Relaxed structures from a DFT study of the fcc Ir(111) / 4 atomic planes of bcc Mo(110) / fcc Ir(111) junction

They can include metastable forms and reference structures, such as a clean host or a free molecule. Learned potentials proposed many of the starting structures, and made any amorphous part.

One of the parted halves (Ir75Mo56), relaxed in r2SCAN with the first 30 atoms held:
131
Lattice="8.1663 0 0 1.4116 11.8504 0 0 0 43" pbc="T T F"
Ir 2.721 1.591 6.5
Ir 5.443 1.591 6.5
Ir 8.165 1.591 6.5
Ir 1.37 3.961 6.5
Ir 4.092 3.961 6.5
Ir 6.814 3.961 6.5
Ir 2.741 6.331 6.5
Ir 5.463 6.331 6.5
Ir 8.185 6.331 6.5
Ir 1.39 8.701 6.5
Ir 4.112 8.701 6.5
Ir 6.834 8.701 6.5
Ir 2.761 11.071 6.5
Ir 5.483 11.071 6.5
Ir 8.205 11.071 6.5
Ir 1.358 0.798 8.715
Ir 4.08 0.798 8.715
Ir 6.802 0.798 8.715
Ir 2.729 3.168 8.715
Ir 5.451 3.168 8.715
Ir 8.173 3.168 8.715
Ir 1.378 5.539 8.715
Ir 4.1 5.539 8.715
Ir 6.822 5.539 8.715
Ir 2.749 7.909 8.715
Ir 5.471 7.909 8.715
Ir 8.193 7.909 8.715
Ir 1.398 10.279 8.715
Ir 4.12 10.279 8.715
Ir 6.842 10.279 8.715
Ir 0.01 0.006 10.914
Ir 2.733 0.014 10.916
Ir 5.461 0.014 10.91
Ir 1.375 2.373 10.924
Ir 4.089 2.376 10.919
Ir 6.822 2.378 10.913
Ir 2.73 4.739 10.914
Ir 5.442 4.736 10.902
Ir 8.181 4.742 10.903
Ir 1.381 7.117 10.895
Ir 4.099 7.114 10.902
Ir 6.813 7.113 10.894
Ir 2.765 9.497 10.898
Ir 5.486 9.493 10.902
Ir 8.203 9.487 10.898
Ir 5.456 1.606 13.131
Ir 8.174 1.581 13.143
Ir 1.359 3.958 13.149
Ir 6.798 3.966 13.11
Ir 2.728 6.321 13.126
Ir 5.443 6.293 13.104
Ir 8.162 6.324 13.081
Ir 1.405 8.698 13.077
Ir 4.132 8.703 13.101
Ir 6.837 8.669 13.11
Ir 2.81 11.07 13.133
Ir 5.533 11.087 13.123
Ir 8.236 11.056 13.124
Ir 2.746 1.586 13.165
Ir 4.086 3.947 13.153
Ir 8.169 3.167 15.343
Ir 1.307 5.585 15.315
Ir 5.419 7.831 15.307
Ir 8.215 7.94 15.308
Ir 2.752 7.957 15.279
Ir 4.241 10.266 15.327
Ir 6.88 0.748 15.367
Ir 4.208 0.773 15.423
Ir 5.485 3.185 15.438
Ir 3.975 5.483 15.448
Ir 6.787 5.574 15.396
Ir 6.922 10.203 15.371
Ir 1.472 10.29 15.409
Ir 1.387 0.78 15.476
Ir 2.677 3.121 15.491
Mo 7.037 4.176 17.625
Mo 7.972 6.697 17.592
Mo 8.641 9.316 17.618
Mo 8.145 0.035 17.657
Mo 3.005 0.905 17.674
Mo 6.049 1.723 17.667
Mo 0.982 2.555 17.672
Mo 4.066 3.486 17.676
Mo 1.961 5.06 17.694
Mo 5.082 6.076 17.653
Mo 2.766 7.591 17.73
Mo 5.767 8.624 17.667
Mo 3.423 10.152 17.666
Mo 6.542 11.135 17.718
Mo 1.549 0.453 19.924
Mo 4.577 1.343 19.933
Mo 7.611 2.141 19.92
Mo 2.485 2.989 19.931
Mo 5.517 3.864 19.923
Mo 8.542 4.675 19.911
Mo 3.404 5.524 19.921
Mo 6.417 6.388 19.91
Mo 1.235 7.216 19.903
Mo 4.247 8.083 19.901
Mo 7.251 8.918 19.906
Mo 2.068 9.762 19.917
Mo 5.081 10.64 19.904
Mo 8.1 11.458 19.92
Mo 5.75 8.51 22.147
Mo 0.069 0.034 22.167
Mo 3.083 0.88 22.178
Mo 6.107 1.73 22.173
Mo 0.965 2.574 22.176
Mo 3.985 3.428 22.183
Mo 7.004 4.265 22.164
Mo 1.858 5.112 22.168
Mo 4.877 5.97 22.164
Mo 7.889 6.803 22.152
Mo 2.737 7.648 22.153
Mo 8.762 9.342 22.154
Mo 3.606 10.188 22.164
Mo 6.625 11.044 22.159
Mo 1.578 0.456 24.317
Mo 4.602 1.304 24.319
Mo 7.619 2.151 24.321
Mo 2.468 2.998 24.322
Mo 5.491 3.85 24.318
Mo 8.503 4.694 24.314
Mo 3.356 5.542 24.312
Mo 6.376 6.392 24.304
Mo 1.222 7.232 24.308
Mo 4.244 8.077 24.309
Mo 7.259 8.925 24.304
Mo 2.111 9.762 24.305
Mo 5.13 10.613 24.311
Mo 8.147 11.457 24.315

One of the parted halves (Ir75), relaxed in r2SCAN with the first 30 atoms held:
75
Lattice="8.1663 0 0 1.4116 11.8504 0 0 0 43" pbc="T T F"
Ir 0.764 1.334 33.339
Ir 3.486 1.334 33.339
Ir 6.208 1.334 33.339
Ir 2.135 3.704 33.339
Ir 4.857 3.704 33.339
Ir 7.579 3.704 33.339
Ir 0.784 6.074 33.339
Ir 3.506 6.074 33.339
Ir 6.228 6.074 33.339
Ir 2.155 8.444 33.339
Ir 4.877 8.444 33.339
Ir 7.599 8.444 33.339
Ir 3.526 10.814 33.339
Ir 6.249 10.814 33.339
Ir 8.971 10.814 33.339
Ir 2.123 0.542 35.554
Ir 4.845 0.542 35.554
Ir 7.567 0.542 35.554
Ir 0.772 2.912 35.554
Ir 3.494 2.912 35.554
Ir 6.216 2.912 35.554
Ir 2.143 5.282 35.554
Ir 4.866 5.282 35.554
Ir 7.588 5.282 35.554
Ir 3.515 7.652 35.554
Ir 6.237 7.652 35.554
Ir 8.959 7.652 35.554
Ir 2.164 10.022 35.554
Ir 4.886 10.022 35.554
Ir 7.608 10.022 35.554
Ir 0.761 1.339 26.758
Ir 3.483 1.34 26.757
Ir 6.204 1.339 26.757
Ir 2.131 3.709 26.758
Ir 4.854 3.71 26.757
Ir 7.576 3.709 26.758
Ir 0.781 6.079 26.758
Ir 3.501 6.079 26.758
Ir 6.224 6.08 26.757
Ir 2.151 8.45 26.759
Ir 4.873 8.449 26.758
Ir 7.595 8.449 26.757
Ir 3.522 10.82 26.758
Ir 6.245 10.819 26.757
Ir 8.967 10.819 26.758
Ir 2.119 0.546 28.922
Ir 4.841 0.546 28.922
Ir 7.563 0.546 28.922
Ir 0.768 2.916 28.923
Ir 3.49 2.916 28.922
Ir 6.212 2.916 28.922
Ir 2.139 5.286 28.923
Ir 4.861 5.286 28.922
Ir 7.582 5.286 28.922
Ir 3.51 7.656 28.923
Ir 6.232 7.656 28.922
Ir 8.954 7.656 28.923
Ir 2.159 10.027 28.923
Ir 4.881 10.026 28.922
Ir 7.603 10.026 28.922
Ir 2.127 2.125 31.135
Ir 4.849 2.125 31.135
Ir 7.571 2.125 31.135
Ir 0.776 4.495 31.135
Ir 3.498 4.495 31.135
Ir 6.22 4.494 31.135
Ir 2.147 6.865 31.136
Ir 4.869 6.865 31.135
Ir 7.591 6.865 31.136
Ir 3.518 9.235 31.136
Ir 6.24 9.235 31.135
Ir 8.962 9.235 31.136
Ir 2.168 11.605 31.136
Ir 4.89 11.605 31.135
Ir 7.612 11.605 31.135
